Relaxed crystal structures

BaPb2I6 (R-3m), relaxed in HSE06+D3:
{"group": "R-3m", "cell": {"a": 4.689, "c": 60.763}, "sites": [["Ba", "3a", 0, 0, 0], ["Pb", "6c", 0, 0, 0.4461], ["I", "6c", 0, 0, 0.0837], ["I", "6c", 0, 0, 0.1915], ["I", "6c", 0, 0, 0.3005]]}

BaI2 (P-62m), relaxed in HSE06+D3:
{"group": "P-62m", "cell": {"a": 9.019, "c": 5.057}, "sites": [["Ba", "1b", 0, 0, 0.5], ["Ba", "2c", "1/3", "2/3", 0], ["I", "3f", 0.2571, 0, 0], ["I", "3g", 0.5928, 0, 0.5]]}

Ba2PbI6 (P-62m), relaxed in HSE06+D3:
{"group": "P-62m", "cell": {"a": 8.987, "c": 4.798}, "sites": [["Pb", "1b", 0, 0, 0.5], ["Ba", "2c", "1/3", "2/3", 0], ["I", "3f", 0.2486, 0, 0], ["I", "3g", 0.5926, 0, 0.5]]}

BaPb2I3Cl3 (P-6), relaxed in HSE06+D3:
{"group": "P-6", "cell": {"a": 8.095, "c": 4.773}, "sites": [["Pb", "1b", 0, 0, 0.5], ["Ba", "1e", "2/3", "1/3", 0], ["Pb", "1c", "1/3", "2/3", 0], ["Cl", "3j", 0.2494, 0.0002, 0], ["I", "3k", 0.3973, 0.4131, 0.5]]}

BaPb2I6 (P-6m2), relaxed in HSE06+D3:
{"group": "P-6m2", "cell": {"a": 4.596, "c": 21.796}, "sites": [["Ba", "1a", 0, 0, 0], ["I", "2h", "1/3", "2/3", 0.0962], ["I", "2g", 0, 0, 0.2413], ["Pb", "2h", "1/3", "2/3", 0.325], ["I", "2i", "2/3", "1/3", 0.4091]]}

BaPbI2Cl2 (P-4m2), relaxed in HSE06+D3:
{"group": "P-4m2", "cell": {"a": 5.341, "c": 7.714}, "sites": [["Ba", "1a", 0, 0, 0], ["Pb", "1c", 0.5, 0.5, 0.5], ["Cl", "2g", 0, 0.5, 0.2081], ["I", "2g", 0, 0.5, 0.7062]]}

BaICl (P63/mmc), relaxed in HSE06+D3:
{"group": "P6_3/mmc", "cell": {"a": 5.229, "c": 8.706}, "sites": [["Ba", "2c", "1/3", "2/3", 0.25], ["Cl", "2d", "1/3", "2/3", 0.75], ["I", "2a", 0, 0, 0]]}

BaHfI6 (P312), relaxed in HSE06+D3:
{"group": "P312", "cell": {"a": 7.767, "c": 6.738}, "sites": [["Ba", "1a", 0, 0, 0], ["Hf", "1e", "2/3", "1/3", 0], ["I", "6l", 0.3854, 0.027, 0.2507]]}
